Relaxed structures: Fm-3m NbN(100) on I-42d AgGaSe2(101)

4 cells of NbN(100) on 1 of AgGaSe2(101), with [01-1] along [010]; the film is strained by +0.2% and −4.0% in the plane and +0.9% along its normal. The learned potential PET-MAD placed the film on the substrate, for up to three pairs of terminations. DFT then relaxed up to 6 Å on each side of the interface, with the rest of the substrate held and the rest of the film rigid, and the same atoms of each slab alone.

The interface (10 Ag, 10 Ga, 24 N, 24 Nb and 20 Se atoms), relaxed in r2SCAN+rVV10:
88
Lattice="5.9815 0 0 2.9908 6.2408 0 0 0 51.84" pbc="T T F"
Se 3.884 0.16 6.717
Ag 2.8 4.954 7.264
Ag 5.674 1.465 8.051
Se 4.622 3.883 8.544
Ga 6.063 5.856 8.879
Se 1.711 1.488 9.653
Ga 2.996 3.444 10.294
Se 7.474 5.259 10.778
Ag 5.981 1.016 11.599
Se 4.302 2.934 12.255
Ag 5.981 4.853 12.911
Se 1.495 0.619 13.729
Ga 2.991 2.449 14.224
Se 7.661 4.367 14.88
Ga 5.981 0.045 15.536
Se 4.486 1.875 16.031
Ag 5.981 3.882 16.849
Se 4.302 5.801 17.505
Ag 2.991 1.478 18.161
Se 7.477 3.485 18.979
Ga 2.991 5.315 19.474
Se 4.67 0.993 20.13
Ga 5.981 2.912 20.786
Se 4.486 4.742 21.281
Ag 2.991 0.508 22.099
Se 1.311 2.426 22.755
Ag 2.991 4.345 23.411
Se 4.486 0.111 24.229
Ga 5.981 1.941 24.724
Se 4.67 3.86 25.38
Ga 5.981 5.778 26.036
Se 1.495 1.368 26.531
Ag 2.779 3.518 27.245
Se 7.331 5.534 28.015
Ag 6.342 0.979 28.933
Se 4.603 2.969 29.115
Ga 5.969 4.789 29.859
Se 1.908 0.421 30.96
Ga 3.618 2.472 31.247
Se 7.697 4.239 31.45
N 5.945 1.301 33.558
N 2.957 1.308 33.713
Nb 4.439 2.714 33.836
Nb 4.48 6.128 33.829
Nb 7.38 2.945 33.91
N 5.87 4.462 33.863
Nb 7.504 5.909 33.906
N 3.043 4.391 33.958
Nb 5.955 1.313 35.849
Nb 2.991 1.313 35.915
Nb 6.053 4.382 35.974
Nb 2.845 4.457 36.035
N 4.461 5.957 36.1
N 1.495 2.778 36.208
N 4.46 2.917 36.196
N 7.426 6.063 36.181
N 5.955 1.264 38.182
N 2.956 1.35 38.282
N 2.97 4.39 38.338
N 5.942 4.493 38.279
Nb 1.378 2.862 38.486
Nb 4.539 2.851 38.476
Nb 4.452 6.013 38.493
Nb 7.45 6.016 38.499
Nb 2.967 1.31 40.61
Nb 5.958 1.31 40.61
N 1.472 2.871 40.61
N 4.463 2.871 40.61
Nb 2.967 4.431 40.61
Nb 5.958 4.431 40.61
N 4.463 5.991 40.61
N 7.453 5.991 40.61
N 2.969 1.312 42.783
N 5.96 1.312 42.783
N 2.969 4.433 42.783
N 5.96 4.433 42.783
Nb 1.473 2.872 42.99
Nb 4.464 2.872 42.99
Nb 4.464 5.993 42.99
Nb 7.454 5.993 42.99
Nb 2.975 1.306 44.923
Nb 5.966 1.306 44.923
Nb 2.975 4.426 44.923
Nb 5.966 4.426 44.923
N 1.48 2.867 45.213
N 4.471 2.867 45.213
N 4.471 5.988 45.213
N 7.462 5.988 45.213

The strained slab of Fm-3m NbN(100) alone (24 N and 24 Nb atoms), relaxed in r2SCAN+rVV10:
48
Lattice="5.9815 0 0 2.9908 6.2408 0 0 0 25.6" pbc="T T F"
N 2.967 1.476 6.974
N 5.958 1.476 6.973
N 2.969 4.597 6.968
N 5.957 4.597 6.968
Nb 1.471 3.039 7.33
Nb 4.464 3.036 7.328
Nb 4.462 6.157 7.329
Nb 7.455 6.155 7.33
Nb 2.96 1.465 9.288
Nb 5.952 1.468 9.286
Nb 2.95 4.583 9.283
Nb 5.963 4.588 9.284
N 1.465 3.019 9.486
N 4.456 3.031 9.479
N 4.455 6.138 9.479
N 7.449 6.151 9.487
N 2.967 4.599 11.548
N 5.961 4.597 11.549
N 2.969 1.477 11.556
N 5.96 1.48 11.555
Nb 1.479 3.046 11.822
Nb 4.464 3.049 11.819
Nb 4.466 6.157 11.818
Nb 7.458 6.162 11.821
Nb 2.94 1.386 13.921
Nb 5.93 1.386 13.921
N 1.444 2.946 13.921
N 4.435 2.946 13.921
Nb 2.94 4.506 13.921
Nb 5.93 4.506 13.921
N 4.435 6.066 13.921
N 7.426 6.066 13.921
N 2.942 1.388 16.094
N 5.933 1.388 16.094
N 2.942 4.508 16.094
N 5.933 4.508 16.094
Nb 1.445 2.948 16.301
Nb 4.436 2.948 16.301
Nb 4.436 6.068 16.301
Nb 7.427 6.068 16.301
Nb 2.948 1.381 18.235
Nb 5.938 1.381 18.235
Nb 2.948 4.502 18.235
Nb 5.938 4.502 18.235
N 1.453 2.943 18.525
N 4.443 2.943 18.525
N 4.443 6.063 18.525
N 7.434 6.063 18.525

The interface (10 Ag, 10 Ga, 24 N, 24 Nb and 20 Se atoms), relaxed in r2SCAN+rVV10:
88
Lattice="5.9815 0 0 2.9908 6.2408 0 0 0 51.84" pbc="T T F"
Se 4.583 3.966 6.685
Se 1.618 1.597 7.505
Ga 5.629 5.726 7.774
Ga 2.992 3.384 8.359
Se 7.616 5.357 8.989
Ag 6.142 1.218 9.66
Se 4.273 2.935 10.379
Ag 5.981 4.845 10.999
Se 1.495 0.619 11.854
Ga 2.991 2.449 12.349
Se 7.661 4.367 13.005
Ga 5.981 0.045 13.662
Se 4.486 1.875 14.157
Ag 5.981 3.882 14.974
Se 4.302 5.801 15.63
Ag 2.991 1.478 16.287
Se 7.477 3.485 17.104
Ga 2.991 5.315 17.599
Se 4.67 0.993 18.256
Ga 5.981 2.912 18.912
Se 4.486 4.742 19.407
Ag 2.991 0.508 20.224
Se 1.311 2.426 20.88
Ag 2.991 4.345 21.537
Se 4.486 0.111 22.354
Ga 5.981 1.941 22.849
Se 4.67 3.86 23.505
Ga 5.981 5.778 24.162
Se 1.495 1.368 24.656
Ag 2.991 3.374 25.474
Se 7.293 5.293 26.13
Ag 6.048 0.916 26.825
Se 4.507 2.926 27.571
Ga 6.015 4.748 28.099
Se 1.673 0.398 28.828
Ga 3.025 2.328 29.398
Se 7.611 4.271 29.876
Ag 3.305 6.145 31.132
Se 4.407 1.799 31.268
Ag 5.381 4.387 31.259
N 2.506 3.747 33.559
N 5.528 3.723 33.632
N 2.495 0.592 33.879
N 5.53 0.628 33.944
Nb 3.973 2.192 33.895
Nb 4.019 5.181 33.867
Nb 7.025 2.252 33.973
Nb 7.025 5.258 33.994
Nb 2.536 3.727 35.882
Nb 5.493 3.747 35.931
Nb 2.638 0.608 36.018
Nb 5.393 0.594 36.052
N 1.024 2.135 36.113
N 4.008 5.349 36.138
N 4.022 2.242 36.206
N 7.006 5.205 36.207
N 2.52 3.766 38.159
N 2.515 0.566 38.308
N 5.507 0.682 38.336
N 5.504 3.723 38.268
Nb 1.091 2.208 38.503
Nb 3.93 2.206 38.504
Nb 3.977 5.293 38.497
Nb 7.042 5.275 38.508
Nb 2.507 0.6 40.618
Nb 5.498 0.6 40.618
N 4.003 2.16 40.618
N 6.994 2.16 40.618
Nb 2.508 3.721 40.618
Nb 5.498 3.721 40.618
N 4.003 5.281 40.618
N 6.994 5.281 40.618
N 2.51 0.602 42.791
N 5.501 0.602 42.791
N 2.51 3.722 42.791
N 5.5 3.722 42.791
Nb 4.004 2.162 42.998
Nb 6.995 2.162 42.998
Nb 4.004 5.282 42.998
Nb 6.995 5.282 42.998
Nb 2.515 0.596 44.931
Nb 5.506 0.596 44.931
Nb 2.515 3.716 44.931
Nb 5.506 3.716 44.931
N 4.011 2.157 45.221
N 7.002 2.157 45.221
N 4.011 5.278 45.221
N 7.002 5.278 45.221
